Relaxed structures: P63/mmc Ti(0001) on Fddd TiSi2(111)

12 cells of Ti(0001) on 4 of TiSi2(111), with [11-20] along [01-1]; the film is strained by +1.8% and −1.0% in the plane and −0.3% along its normal. The learned potential PET-MAD placed the film on the substrate, for up to three pairs of terminations. DFT then relaxed up to 6 Å on each side of the interface, with the rest of the substrate held and the rest of the film rigid, and the same atoms of each slab alone.

The interface (Si64Ti92), relaxed in r2SCAN+rVV10:
156
Lattice="-3.557 4.729 0 -11.912 -9.4581 0 0 0 38.4" pbc="T T F"
Si -13.074 -5.489 6.881
Si -8.318 -5.489 6.881
Si -7.118 -0.76 6.881
Si -2.362 -0.76 6.881
Si -11.777 -7.425 7.46
Si -10.578 -2.695 7.46
Si -5.821 -2.695 7.46
Si -4.622 2.034 7.46
Ti -10.65 -5.149 7.804
Ti -9.451 -0.42 7.804
Ti -4.694 -0.42 7.804
Ti -3.495 4.309 7.804
Ti -13.033 -3.191 8.604
Ti -8.276 -3.191 8.604
Ti -7.077 1.538 8.604
Ti -2.32 1.538 8.604
Si -12.987 -5.703 9.216
Si -8.231 -5.703 9.216
Si -7.031 -0.974 9.216
Si -2.275 -0.974 9.216
Si -11.823 -8.519 9.946
Si -10.624 -3.79 9.946
Si -5.867 -3.79 9.946
Si -4.668 0.939 9.946
Si -10.694 -6.29 10.218
Si -9.494 -1.561 10.218
Si -4.738 -1.561 10.218
Si -3.538 3.168 10.218
Si -13.095 -4.315 11.192
Si -8.338 -4.315 11.192
Si -7.139 0.414 11.192
Si -2.382 0.414 11.192
Ti -13.037 -6.876 11.502
Ti -11.838 -2.147 11.502
Ti -7.081 -2.147 11.502
Ti -5.882 2.582 11.502
Ti -10.671 -4.947 12.409
Ti -9.471 -0.218 12.409
Ti -4.715 -0.218 12.409
Ti -3.515 4.511 12.409
Si -10.65 -7.469 12.733
Si -9.451 -2.74 12.733
Si -4.694 -2.74 12.733
Si -3.495 1.989 12.733
Si -13.028 -5.555 13.662
Si -8.272 -5.556 13.662
Si -7.072 -0.826 13.662
Si -2.316 -0.826 13.662
Si -11.891 -3.327 13.943
Si -7.135 -3.327 13.943
Si -5.935 1.402 13.943
Si -1.179 1.402 13.943
Si -10.712 -6.143 14.872
Si -9.513 -1.414 14.872
Si -4.756 -1.414 14.872
Si -3.557 3.315 14.872
Ti -14.249 -3.936 15.196
Ti -9.492 -3.936 15.196
Ti -8.293 0.793 15.196
Ti -3.536 0.793 15.196
Ti -13.082 -6.736 16.114
Ti -11.916 -1.985 16.11
Ti -7.133 -1.999 16.114
Ti -5.907 2.683 16.125
Si -7.089 -4.552 16.395
Si -11.859 -4.532 16.38
Si -1.127 0.167 16.428
Si -5.884 0.162 16.463
Si -9.567 -2.55 17.347
Si -10.681 -7.318 17.403
Si -4.696 -2.636 17.407
Si -3.49 2.084 17.391
Si -14.319 -5.108 17.662
Si -9.568 -5.098 17.705
Si -3.545 -0.46 17.654
Si -8.356 -0.367 17.681
Si -11.971 -3.171 18.435
Si -7.303 -3.165 18.353
Si -1.187 1.527 18.488
Si -5.91 1.488 18.574
Ti -11.981 -5.683 18.881
Ti -7.183 -5.626 18.966
Ti -5.924 -1.095 19.024
Ti -4.678 3.7 18.965
Ti -9.708 -3.675 19.799
Ti -3.473 0.756 19.77
Ti -14.133 -3.701 19.85
Ti -8.267 0.962 19.929
Si -8.497 -1.473 20.068
Si -14.236 -6.361 20.266
Si -3.194 -1.76 20.457
Si -7.154 -3.429 20.648
Si -11.945 -2.403 20.726
Si -10.463 -5.972 20.772
Si -5.792 0.591 20.848
Si -1.043 0.738 20.752
Ti -3.687 1.909 22.242
Ti -8.618 -4.604 22.318
Ti -10.071 -1.864 22.294
Ti -7.277 -1.304 22.308
Ti -12.552 -6.942 22.402
Ti -14.67 -4.823 22.44
Ti -11.457 -4.36 22.399
Ti -4.668 -0.962 22.448
Ti -2.006 -0.567 22.622
Ti -5.753 -3.901 22.681
Ti -6.68 1.609 22.828
Ti -9.769 -7.101 22.889
Ti -8.702 -2.56 24.618
Ti -12.852 -5.433 24.664
Ti -4.851 0.722 24.747
Ti -2.073 1.244 24.7
Ti -3.85 3.404 24.722
Ti -10.03 -5.157 24.811
Ti -7.157 -4.962 24.781
Ti -11.602 -2.858 24.827
Ti -5.912 -2.093 24.768
Ti -7.736 0.072 24.811
Ti -11.232 -8.027 24.858
Ti -3.186 -1.589 24.941
Ti -12.647 -7.279 27.069
Ti -9.772 -6.885 27.069
Ti -14.425 -4.914 27.069
Ti -11.551 -4.52 27.069
Ti -8.676 -4.126 27.069
Ti -5.802 -3.732 27.069
Ti -10.455 -1.762 27.069
Ti -7.58 -1.368 27.069
Ti -4.706 -0.974 27.069
Ti -1.831 -0.58 27.069
Ti -6.484 1.391 27.069
Ti -3.61 1.785 27.069
Ti -11.081 -8.007 29.42
Ti -12.86 -5.643 29.42
Ti -9.985 -5.248 29.42
Ti -7.11 -4.854 29.42
Ti -11.764 -2.884 29.42
Ti -8.889 -2.49 29.42
Ti -6.014 -2.096 29.42
Ti -3.14 -1.702 29.42
Ti -7.793 0.269 29.42
Ti -4.918 0.663 29.42
Ti -2.044 1.057 29.42
Ti -3.822 3.421 29.42
Ti -12.638 -7.302 31.584
Ti -9.763 -6.908 31.584
Ti -14.416 -4.938 31.584
Ti -11.541 -4.543 31.584
Ti -8.667 -4.149 31.584
Ti -5.792 -3.755 31.584
Ti -10.445 -1.785 31.584
Ti -7.571 -1.391 31.584
Ti -4.696 -0.997 31.584
Ti -1.822 -0.603 31.584
Ti -6.475 1.368 31.584
Ti -3.6 1.762 31.584

The strained slab of P63/mmc Ti(0001) alone (Ti60), relaxed in r2SCAN+rVV10:
60
Lattice="-3.557 4.729 0 -11.912 -9.4581 0 0 0 22.4" pbc="T T F"
Ti -12.663 -7.276 6.706
Ti -9.785 -6.885 6.707
Ti -14.437 -4.912 6.707
Ti -11.567 -4.517 6.705
Ti -8.688 -4.121 6.704
Ti -5.814 -3.729 6.708
Ti -10.471 -1.761 6.709
Ti -7.593 -1.367 6.705
Ti -4.72 -0.973 6.708
Ti -1.847 -0.576 6.708
Ti -6.497 1.393 6.705
Ti -3.622 1.787 6.704
Ti -11.094 -7.98 8.848
Ti -12.869 -5.617 8.85
Ti -9.995 -5.221 8.845
Ti -7.123 -4.828 8.848
Ti -8.9 -2.463 8.849
Ti -6.026 -2.07 8.85
Ti -3.151 -1.678 8.849
Ti -7.803 0.293 8.848
Ti -4.928 0.689 8.848
Ti -2.055 1.083 8.85
Ti -3.833 3.446 8.848
Ti -11.776 -2.861 8.851
Ti -12.658 -7.252 11.201
Ti -9.783 -6.857 11.201
Ti -14.436 -4.887 11.201
Ti -11.562 -4.493 11.201
Ti -8.687 -4.099 11.201
Ti -5.813 -3.705 11.201
Ti -10.466 -1.734 11.201
Ti -7.591 -1.34 11.201
Ti -4.717 -0.946 11.201
Ti -1.842 -0.552 11.201
Ti -6.495 1.418 11.201
Ti -3.62 1.812 11.201
Ti -11.092 -7.98 13.552
Ti -12.871 -5.615 13.552
Ti -9.996 -5.221 13.552
Ti -7.121 -4.827 13.552
Ti -11.774 -2.857 13.552
Ti -8.9 -2.462 13.552
Ti -6.025 -2.068 13.552
Ti -3.151 -1.674 13.552
Ti -7.804 0.296 13.552
Ti -4.929 0.69 13.552
Ti -2.055 1.084 13.552
Ti -3.833 3.449 13.552
Ti -12.648 -7.275 15.716
Ti -9.774 -6.881 15.716
Ti -14.427 -4.91 15.716
Ti -11.552 -4.516 15.716
Ti -8.678 -4.122 15.716
Ti -5.803 -3.728 15.716
Ti -10.456 -1.757 15.716
Ti -7.582 -1.363 15.716
Ti -4.707 -0.969 15.716
Ti -1.833 -0.575 15.716
Ti -6.486 1.395 15.716
Ti -3.611 1.789 15.716
